Relaxed structures: Pnma SrHfO3(010) on Pa-3 RuS2(100)

1 cell of SrHfO3(010) on 1 of RuS2(100), with [001] along [010]; the film is strained by −2.5% and −2.8% in the plane and +1.9% along its normal. The learned potential PET-MAD placed the film on the substrate, for up to three pairs of terminations. DFT then relaxed up to 6 Å on each side of the interface, with the rest of the substrate held and the rest of the film rigid, and the same atoms of each slab alone.

The interface (10 Hf, 30 O, 16 Ru, 32 S and 10 Sr atoms), relaxed in r2SCAN+rVV10:
98
Lattice="5.6178 0 0 0 5.6178 0 0 0 56" pbc="T T F"
S 4.988 0.564 7.021
S 3.441 3.375 7.025
Ru 5.586 2.696 7.722
Ru 2.845 5.503 7.724
S 2.179 2.099 8.228
S 0.631 4.908 8.229
S 4.995 2.156 9.792
S 3.435 4.965 9.796
Ru 2.824 2.804 10.436
Ru 5.607 5.613 10.435
S 2.17 0.631 11.077
S 0.641 3.44 11.075
S 4.989 0.629 12.619
S 3.438 3.438 12.619
Ru 2.809 0 13.248
Ru 0 2.809 13.248
S 2.18 2.18 13.876
S 0.629 4.989 13.876
S 4.989 2.18 15.428
S 3.438 4.989 15.428
Ru 0 0 16.057
Ru 2.809 2.809 16.057
S 2.18 0.629 16.685
S 0.629 3.438 16.685
S 4.989 0.629 18.237
S 3.438 3.438 18.237
Ru 2.809 0 18.866
Ru 0 2.809 18.866
S 2.18 2.18 19.494
S 0.629 4.989 19.494
S 4.989 2.18 21.046
S 3.438 4.989 21.046
Ru 0 0 21.674
Ru 2.809 2.809 21.674
S 2.18 0.629 22.303
S 0.629 3.438 22.303
S 4.98 0.623 23.842
S 3.445 3.431 23.842
Ru 5.616 2.791 24.483
Ru 2.809 5.598 24.483
S 2.188 2.17 25.124
S 0.617 4.982 25.128
S 4.984 2.088 26.677
S 3.438 4.9 26.677
Ru 2.819 2.701 27.222
Ru 5.602 5.508 27.231
S 2.123 0.584 27.782
S 0.683 3.39 27.777
O 4.589 5.387 29.722
O 3.87 2.578 29.759
Hf 2.897 0.799 30.255
Hf 5.564 3.61 30.259
O 1.256 2.069 30.597
O 1.584 4.878 30.6
Sr 0.119 0.643 32.231
Sr 2.724 3.45 32.233
O 3.266 0.863 32.261
O 5.194 3.687 32.263
O 1.184 1.968 34.04
O 1.657 4.777 34.054
Hf 2.84 0.8 34.343
Hf 0.001 3.607 34.343
O 3.971 2.461 34.63
O 4.483 5.266 34.648
O 2.489 0.744 36.409
Sr 5.615 0.945 36.407
O 0.347 3.517 36.409
Sr 2.852 3.754 36.408
O 3.967 2.473 38.235
O 4.494 5.275 38.214
Hf 2.829 0.802 38.483
Hf 0.022 3.61 38.483
O 1.692 4.749 38.735
O 1.162 1.945 38.757
Sr 0.043 0.658 40.56
O 3.168 0.862 40.562
Sr 2.809 3.469 40.56
O 5.313 3.703 40.561
O 1.158 1.94 42.37
O 1.693 4.746 42.388
Hf 2.829 0.801 42.636
Hf 0.021 3.61 42.636
O 3.969 2.47 42.888
O 4.493 5.273 42.912
O 2.529 0.739 44.707
Sr 0.013 0.94 44.703
O 0.32 3.533 44.707
Sr 2.843 3.751 44.7
O 3.907 2.539 46.604
O 4.561 5.346 46.602
Hf 2.816 0.801 46.825
Hf 0.035 3.608 46.824
O 1.077 1.862 46.99
O 1.774 4.671 46.984
Sr 5.55 0.66 48.768
Sr 2.918 3.47 48.768
O 3.08 0.911 48.866
O 5.391 3.724 48.867

The strained slab of Pnma SrHfO3(010) alone (10 Hf, 30 O and 10 Sr atoms), relaxed in r2SCAN+rVV10:
50
Lattice="5.6178 0 0 0 5.6178 0 0 0 32" pbc="T T F"
O 3.989 2.349 6.549
O 4.455 5.159 6.533
Hf 2.883 0.698 6.87
Hf 5.561 3.51 6.87
O 1.272 1.988 7.069
O 1.553 4.797 7.072
Sr 0.072 0.591 8.746
O 3.176 0.76 8.839
Sr 2.752 3.397 8.751
O 5.268 3.582 8.839
O 1.143 1.85 10.626
O 1.681 4.658 10.642
Hf 2.817 0.72 10.921
Hf 0.008 3.527 10.921
O 3.953 2.387 11.176
O 4.485 5.192 11.193
O 2.48 0.662 12.98
Sr 5.606 0.863 12.979
O 0.338 3.435 12.981
Sr 2.843 3.671 12.979
O 3.958 2.391 14.807
O 4.485 5.193 14.786
Hf 2.82 0.72 15.055
Hf 0.013 3.528 15.055
O 1.153 1.863 15.329
O 1.683 4.667 15.307
Sr 0.034 0.576 17.131
O 3.159 0.779 17.133
Sr 2.8 3.386 17.131
O 5.305 3.62 17.133
O 1.149 1.858 18.941
O 1.684 4.664 18.959
Hf 2.82 0.719 19.207
Hf 0.012 3.527 19.207
O 3.96 2.388 19.46
O 4.484 5.191 19.483
O 2.52 0.657 21.279
Sr 0.004 0.858 21.275
O 0.311 3.45 21.279
Sr 2.834 3.668 21.272
O 3.898 2.457 23.176
O 4.552 5.264 23.173
Hf 2.807 0.718 23.397
Hf 0.026 3.526 23.395
O 1.068 1.78 23.561
O 1.765 4.588 23.556
Sr 5.542 0.578 25.339
Sr 2.909 3.388 25.34
O 3.071 0.829 25.438
O 5.382 3.641 25.438

The interface (10 Hf, 30 O, 16 Ru, 32 S and 10 Sr atoms), relaxed in r2SCAN+rVV10:
98
Lattice="5.6178 0 0 0 5.6178 0 0 0 56" pbc="T T F"
S 4.988 0.564 6.885
S 3.441 3.375 6.889
Ru 5.586 2.696 7.586
Ru 2.845 5.503 7.588
S 2.179 2.099 8.091
S 0.631 4.908 8.093
S 4.995 2.156 9.656
S 3.435 4.965 9.659
Ru 2.824 2.804 10.3
Ru 5.607 5.613 10.299
S 2.17 0.631 10.94
S 0.641 3.44 10.939
S 4.989 0.629 12.483
S 3.438 3.438 12.483
Ru 2.809 0 13.111
Ru 0 2.809 13.111
S 2.18 2.18 13.74
S 0.629 4.989 13.74
S 4.989 2.18 15.292
S 3.438 4.989 15.292
Ru 0 0 15.92
Ru 2.809 2.809 15.92
S 2.18 0.629 16.549
S 0.629 3.438 16.549
S 4.989 0.629 18.101
S 3.438 3.438 18.101
Ru 2.809 0 18.729
Ru 0 2.809 18.729
S 2.18 2.18 19.358
S 0.629 4.989 19.358
S 4.989 2.18 20.909
S 3.438 4.989 20.909
Ru 0 0 21.538
Ru 2.809 2.809 21.538
S 2.18 0.629 22.167
S 0.629 3.438 22.167
S 4.981 0.635 23.706
S 3.445 3.444 23.706
Ru 5.612 2.805 24.343
Ru 2.814 5.614 24.343
S 2.189 2.187 24.988
S 0.619 4.996 24.988
S 4.985 2.113 26.546
S 3.441 4.923 26.546
Ru 2.785 2.715 27.102
Ru 0.023 5.523 27.102
S 2.137 0.615 27.656
S 0.671 3.424 27.657
O 3.09 2.58 29.929
O 5.329 5.39 29.929
Sr 5.534 2.225 30.11
Sr 2.883 5.035 30.112
O 1.709 0.715 31.826
O 1.092 3.523 31.819
Hf 2.794 2.42 31.999
Hf 0.007 5.227 31.999
O 4.485 1.301 32.269
O 3.933 4.111 32.267
O 2.49 2.382 34.095
Sr 5.593 2.579 34.106
O 0.31 5.176 34.095
Sr 2.828 5.39 34.11
O 4.469 1.292 35.9
O 3.943 4.108 35.921
Hf 2.804 2.437 36.169
Hf 5.614 5.245 36.17
O 1.667 0.766 36.422
O 1.137 3.579 36.443
Sr 0.019 2.293 38.246
O 3.143 2.496 38.248
Sr 2.784 5.103 38.246
O 5.289 5.337 38.247
O 1.668 0.763 40.074
O 1.133 3.575 40.056
Hf 2.804 2.436 40.322
Hf 5.614 5.244 40.322
O 4.468 1.29 40.598
O 3.944 4.105 40.575
O 2.464 2.379 42.4
Sr 5.59 2.58 42.398
O 0.323 5.152 42.4
Sr 2.827 5.388 42.399
O 4.469 1.292 44.205
O 3.943 4.108 44.226
Hf 2.8 2.44 44.465
Hf 5.617 5.247 44.465
O 1.681 0.748 44.728
O 1.118 3.558 44.747
O 3.14 2.482 46.545
O 5.278 5.309 46.545
Sr 0.055 2.314 46.644
Sr 2.748 5.12 46.637
O 1.558 0.883 48.328
O 1.237 3.69 48.339
Hf 2.866 2.421 48.52
Hf 5.552 5.234 48.519
O 4.458 1.28 48.83
O 3.956 4.091 48.798

The strained slab of Pnma SrHfO3(010) alone (10 Hf, 30 O and 10 Sr atoms), relaxed in r2SCAN+rVV10:
50
Lattice="5.6178 0 0 0 5.6178 0 0 0 32" pbc="T T F"
O 3.042 2.583 6.552
O 5.367 5.397 6.553
Sr 5.523 2.349 6.662
Sr 2.886 5.161 6.664
O 1.741 0.742 8.438
O 1.049 3.55 8.431
Hf 2.785 2.487 8.599
Hf 0.006 5.295 8.599
O 4.529 1.412 8.814
O 3.879 4.222 8.81
O 2.501 2.436 10.707
Sr 5.595 2.629 10.72
O 0.289 5.229 10.707
Sr 2.816 5.44 10.724
O 4.464 1.344 12.515
O 3.937 4.16 12.537
Hf 2.799 2.489 12.785
Hf 5.609 5.297 12.785
O 1.662 0.818 13.037
O 1.132 3.632 13.058
Sr 0.013 2.345 14.861
O 3.138 2.548 14.863
Sr 2.779 5.155 14.861
O 5.283 5.39 14.863
O 1.663 0.815 16.689
O 1.128 3.627 16.671
Hf 2.799 2.488 16.937
Hf 5.608 5.296 16.937
O 4.463 1.342 17.213
O 3.939 4.157 17.189
O 2.459 2.431 19.015
Sr 5.585 2.632 19.013
O 0.317 5.204 19.015
Sr 2.822 5.44 19.014
O 4.464 1.344 20.82
O 3.937 4.16 20.841
Hf 2.795 2.492 21.08
Hf 5.612 5.3 21.08
O 1.676 0.8 21.343
O 1.113 3.61 21.362
O 3.135 2.534 23.16
O 5.273 5.361 23.16
Sr 0.05 2.366 23.259
Sr 2.743 5.173 23.252
O 1.553 0.935 24.943
O 1.232 3.742 24.954
Hf 2.861 2.473 25.135
Hf 5.547 5.286 25.134
O 4.453 1.333 25.445
O 3.951 4.144 25.413
